Relaxed surfaces of IrNi3Se8 (R-3)

Miller indices refer to the conventional cell with roughly a = 8.4 Å, c = 10.3 Å. A slab's termination, or an adsorbate's site, needn't be the most stable one. Unless it was free, the lattice is the bulk crystal's, which may come from another functional.

A (10-11) slab (4 Ir, 12 Ni and 32 Se atoms), relaxed in r2SCAN with the first 24 atoms held:
48
Lattice="8.4779 0 0 0 8.5184 0 0 0 24.7648" pbc="T T F"
Se 7.471 0.012 10.165
Se 0 3.298 10.192
Se 3.232 4.271 10.165
Se 4.239 7.558 10.192
Ni 2.119 2.15 10.88
Ni 6.358 2.15 10.88
Ni 2.119 6.409 10.88
Ni 6.358 6.409 10.88
Se 1.007 0.028 11.596
Se 4.239 1.001 11.569
Se 5.246 4.287 11.596
Se 0 5.26 11.569
Se 7.365 2.162 13.169
Se 2.119 3.18 13.173
Se 3.126 6.422 13.169
Se 6.358 7.439 13.173
Ir 0 0.04 13.885
Ni 4.239 0.04 13.885
Ni 0 4.3 13.885
Ir 4.239 4.3 13.885
Se 2.12 1.16 14.596
Se 5.352 2.178 14.601
Se 6.359 5.419 14.596
Se 1.113 6.437 14.601
Se 7.435 2.163 7.123
Se 2.174 3.207 7.076
Se 3.196 6.422 7.123
Se 6.413 7.466 7.076
Ir 8.435 0.07 7.935
Ir 4.196 4.329 7.935
Ni 0.044 4.183 7.965
Ni 4.283 8.442 7.965
Se 2.121 1.174 8.412
Se 5.36 2.168 8.427
Se 6.36 5.433 8.412
Se 1.121 6.428 8.427
Se 7.543 0.09 16.279
Se 3.304 4.349 16.279
Se 0.038 3.383 16.353
Se 4.277 7.642 16.353
Ni 2.194 2.121 16.769
Ni 6.303 2.299 16.76
Ni 6.433 6.381 16.769
Ni 2.064 6.558 16.76
Se 1.052 0.138 17.639
Se 4.31 1.157 17.618
Se 5.291 4.397 17.639
Se 0.072 5.417 17.618

A (10-11) slab (4 Ir, 12 Ni and 32 Se atoms, net moment 0.2 μB), relaxed in r2SCAN:
48
Lattice="8.4779 0 0 0 8.5184 0 0 0 26.338" pbc="T T F"
Se 5.056 3.894 7.865
Se 8.056 5.06 7.953
Se 1.161 8.34 7.998
Se 3.331 0.807 8.1
Ni 1.564 6.06 8.599
Ni 6.001 5.824 8.691
Se 2.1 3.788 9.069
Se 6.368 8.03 9.084
Se 3.737 6.485 9.211
Se 7.487 2.25 9.497
Ni 4.179 0.115 10.225
Ir 4.313 4.278 10.235
Ni 8.447 4.321 10.236
Ir 0.037 0.139 10.259
Se 5.361 2.15 10.848
Se 2.143 1.235 10.948
Se 6.409 5.349 10.94
Se 1.005 6.46 10.876
Se 3.258 4.33 12.436
Se 4.255 7.617 12.405
Se 7.474 0.092 12.466
Se 0.037 3.329 12.456
Ni 2.131 6.445 13.141
Ni 6.352 6.504 13.125
Ni 2.131 2.125 13.191
Ni 6.351 2.184 13.174
Se 1.008 0.019 13.848
Se 4.229 1.011 13.912
Se 5.225 4.3 13.88
Se 8.447 5.302 13.857
Se 7.477 2.171 15.437
Se 2.074 3.282 15.376
Se 6.339 7.394 15.367
Se 3.12 6.48 15.468
Ni 0.035 4.31 16.079
Ir 4.17 4.353 16.081
Ni 4.303 8.514 16.093
Ir 8.444 8.491 16.055
Se 0.998 6.382 16.819
Se 4.747 2.147 17.105
Se 2.114 0.603 17.229
Se 6.384 4.846 17.244
Ni 2.481 2.809 17.623
Ni 6.921 2.572 17.715
Se 5.149 7.827 18.219
Se 7.32 0.291 18.316
Se 0.427 3.571 18.364
Se 3.428 4.738 18.451

A (01-12) slab (6 Ir, 18 Ni and 48 Se atoms), relaxed in r2SCAN with the first 24 atoms held:
72
Lattice="8.4779 0 0 0 12.0183 0 0 0 26.0857" pbc="T T F"
Se 5.352 0.673 11.419
Ni 2.119 2.962 11.422
Ni 6.358 2.962 11.422
Se 7.365 5.25 11.425
Se 5.352 6.682 11.419
Ni 2.119 8.971 11.422
Ni 6.358 8.971 11.422
Se 7.365 11.259 11.425
Se 2.12 0.662 12.436
Se 2.12 6.671 12.436
Se 4.239 3.643 12.575
Se 4.239 9.652 12.575
Se 1.007 3.663 13.548
Se 1.007 9.672 13.548
Se 7.471 2.232 13.555
Ir 0 5.952 13.551
Ni 4.239 5.952 13.551
Se 7.471 8.241 13.555
Ir 0 11.961 13.551
Ni 4.239 11.961 13.551
Se 4.239 2.252 14.528
Se 4.239 8.261 14.528
Se 6.358 5.233 14.667
Se 6.358 11.242 14.667
Se 3.118 5.315 7.233
Se 3.118 11.324 7.233
Se 0.778 1.54 7.264
Se 0.778 7.549 7.264
Se 8.46 4.455 7.538
Se 8.46 10.465 7.538
Ni 1.998 3.413 7.753
Ni 1.998 9.422 7.753
Se 6.283 0.569 8.005
Se 6.283 6.578 8.005
Ni 7.292 2.627 8.238
Ni 7.292 8.636 8.238
Ni 8.461 0.185 9.223
Se 3.355 2.301 9.241
Ni 8.461 6.195 9.223
Se 3.355 8.31 9.241
Se 5.352 3.706 9.329
Ir 4.26 6.007 9.303
Se 5.352 9.715 9.329
Ir 4.26 12.017 9.303
Se 8.418 2.323 10.342
Se 8.418 8.332 10.342
Se 2.081 5.319 10.354
Se 2.081 11.328 10.354
Se 1.105 0.604 15.646
Se 3.103 5.187 15.623
Se 1.105 6.613 15.646
Se 3.103 11.196 15.623
Ni 2.062 2.898 15.686
Ni 6.406 2.936 15.698
Ni 2.062 8.907 15.686
Ni 6.406 8.945 15.698
Se 6.384 0.565 16.751
Se 6.384 6.574 16.751
Se 8.456 3.459 16.905
Se 8.456 9.468 16.905
Ni 0.073 5.675 17.569
Ir 4.136 5.892 17.639
Ni 0.073 11.684 17.569
Ir 4.136 11.902 17.639
Se 5.192 3.647 17.813
Se 5.192 9.656 17.813
Se 3.295 2.19 17.864
Se 3.295 8.2 17.864
Se 2.14 5.256 18.92
Se 2.14 11.265 18.92
Se 0.679 1.045 19.296
Se 0.679 7.054 19.296

A (11-23) slab (8 Ir, 24 Ni and 64 Se atoms, net moment 1.1 μB), relaxed in r2SCAN:
96
Lattice="12.0183 0 0 -5.9805 13.4112 0 0 0 25.0897" pbc="T T F"
Se 3.44 9.901 8.042
Se 10.609 0.031 8.104
Se 5.441 2.944 8.085
Se -0.387 3.04 8.081
Se -2.095 6.177 8.144
Se -2.637 9.805 8.06
Se 3.907 6.238 8.219
Se -0.983 12.866 8.156
Se 7.708 0.834 8.265
Se 7.015 7.456 8.378
Ni 9.534 2.165 8.495
Ni 5.493 9.111 8.638
Ir 6.134 5.204 8.684
Ni 2.752 12.128 8.709
Se 2.395 4.456 8.779
Ir 0.102 5.359 8.768
Se 0.554 11.121 8.781
Se 6.668 11.119 8.776
Ni -3.1 11.95 8.773
Se 2.191 0.838 8.916
Se 8.471 4.345 8.856
Se 0.784 7.713 8.864
Ni -2.977 8.056 9.694
Ni 5.848 1.247 9.759
Ni 3.027 8.106 9.815
Ni -0.046 1.351 9.909
Se 3.638 1.589 10.696
Se -0.647 8.396 10.718
Se 9.743 1.765 10.846
Se 5.254 8.45 10.821
Se 5.361 4.936 10.889
Se 3.7 11.747 10.873
Se -0.62 4.984 10.962
Se -2.308 11.628 10.958
Ni 3.043 3.998 11.175
Ir -0.003 10.754 11.197
Ir 6.004 10.8 11.194
Ni 9.102 4.064 11.276
Se 6.767 3.05 11.51
Se -3.759 9.729 11.476
Se 2.298 9.837 11.53
Se 0.702 13.121 11.542
Se 0.789 3.04 11.555
Se 2.386 6.425 11.614
Se 8.388 6.428 11.587
Se -5.285 13.132 11.594
Ni 9.066 0.06 12.52
Ni 6.078 6.703 12.514
Ni 0.042 6.759 12.563
Ni -2.974 13.386 12.566
Se 5.389 0.325 13.52
Se 11.379 0.345 13.541
Se -2.278 7.039 13.456
Se 3.741 7.028 13.462
Se 5.322 10.401 13.546
Se 3.806 3.605 13.555
Se 9.851 3.734 13.588
Se -0.66 10.406 13.567
Ni -2.998 9.392 13.792
Ir 0.073 2.699 13.914
Ir 6.107 2.687 13.883
Ni 3.072 9.447 13.905
Se 8.406 1.802 14.11
Se 6.74 8.465 14.118
Se 2.388 1.715 14.23
Se 0.872 5.031 14.236
Se 0.759 8.527 14.19
Se -3.632 11.686 14.24
Se 6.774 5.039 14.379
Se 2.459 11.834 14.373
Ni 6.158 12.085 15.186
Ni 3.106 5.354 15.267
Ni 9.118 5.416 15.342
Ni 0.24 12.189 15.294
Se 5.341 5.727 16.228
Se -2.353 9.115 16.211
Se 3.92 12.514 16.173
Ni 9.14 1.331 16.283
Se 5.542 2.307 16.293
Ir 6.032 8.078 16.322
Se 3.743 8.991 16.306
Ni 3.348 1.311 16.386
Se -0.617 2.519 16.391
Ni 0.758 4.459 16.415
Ir 0.002 8.308 16.406
Se -0.829 6.063 16.633
Ni -3.422 11.249 16.603
Se -1.604 12.583 16.804
Se 7.035 0.533 16.901
Se 2.216 7.233 16.878
Se 8.235 7.252 16.923
Se 9.259 3.541 16.987
Se 6.505 10.388 17.016
Se 0.682 10.557 17.007
Se -4.465 13.359 17.021
Se 2.704 3.547 17.079

A (2-1-13) slab (8 Ir, 24 Ni and 64 Se atoms), relaxed in r2SCAN with the first 36 atoms held:
96
Lattice="12.0183 0 0 -5.9805 13.4112 0 0 0 24.992" pbc="T T F"
Se 2.232 6.288 10.498
Se 8.241 6.288 10.498
Se -2.367 9.663 10.596
Se 3.643 9.663 10.596
Se 0.662 11.717 11.137
Se 6.671 11.717 11.137
Se 5.222 1.692 11.204
Se 11.231 1.692 11.204
Ni 2.933 2.648 11.521
Ni 8.942 2.648 11.521
Ni -0.057 9.353 11.521
Ni 5.952 9.353 11.521
Se 0.644 3.603 11.838
Se 6.653 3.603 11.838
Se -0.776 6.99 11.906
Se 5.233 6.99 11.906
Se -3.757 9.043 12.447
Se 2.252 9.043 12.447
Se -2.346 12.419 12.545
Se 3.663 12.419 12.545
Ni 2.933 6.667 12.868
Ni 8.942 6.667 12.868
Ir -0.057 13.373 12.868
Ir 5.952 13.373 12.868
Se 2.203 0.915 13.19
Se 8.212 0.915 13.19
Se 3.614 4.291 13.288
Se 9.623 4.291 13.288
Se 0.633 6.345 13.829
Se 6.642 6.345 13.829
Se -0.787 9.731 13.897
Se 5.222 9.731 13.897
Ni -0.086 3.981 14.214
Ni 5.923 3.981 14.214
Ni -3.076 10.687 14.214
Ni 2.933 10.687 14.214
Se -2.283 9.791 7.334
Se 3.726 9.791 7.334
Se 4.344 1.537 7.467
Se 10.353 1.537 7.467
Se -3.9 11.588 7.798
Se 2.11 11.588 7.798
Ir -0.096 10.684 7.928
Ir 5.914 10.684 7.928
Se 0.634 3.663 8.386
Se 6.643 3.662 8.386
Se -0.777 6.902 8.435
Se 5.232 6.902 8.435
Ni 2.743 2.744 8.496
Ni 8.752 2.744 8.496
Ni -2.932 8.052 8.934
Ni 3.077 8.052 8.934
Se -0.912 12.693 8.908
Se 5.098 12.693 8.908
Ni 0.038 1.448 9.005
Ni 6.047 1.448 9.005
Se 0.677 8.773 9.01
Se 6.686 8.773 9.01
Se 2.148 1.014 9.825
Se 8.157 1.014 9.825
Se 3.676 4.345 9.869
Se 9.685 4.345 9.869
Ni -3.094 12.112 10.126
Ni 2.916 12.112 10.126
Ir -0.048 5.293 10.198
Ir 5.961 5.293 10.198
Se 0.602 11.628 14.461
Se 6.612 11.628 14.461
Se 5.215 1.563 14.702
Se 11.225 1.563 14.702
Se 2.227 3.547 15.185
Se 8.236 3.547 15.185
Se -2.313 7.193 15.285
Se 3.696 7.193 15.285
Ni 2.834 1.117 15.441
Ni 8.843 1.117 15.441
Ir 0.019 8.083 15.557
Ir 6.028 8.083 15.557
Se -3.723 9.027 15.916
Se 2.286 9.027 15.916
Se -2.488 12.331 16.091
Se 3.521 12.331 16.091
Ni 2.942 5.375 16.419
Ni 8.951 5.375 16.419
Se 0.566 0.79 16.541
Se 6.575 0.79 16.542
Se -0.868 4.5 16.622
Se 5.141 4.501 16.621
Ni -0.252 11.979 16.627
Ni 5.757 11.979 16.627
Se 0.769 6.233 17.108
Se 6.778 6.233 17.108
Se -0.666 9.704 17.363
Se 5.343 9.704 17.363
Se -4.845 10.958 18.107
Se 1.164 10.958 18.107
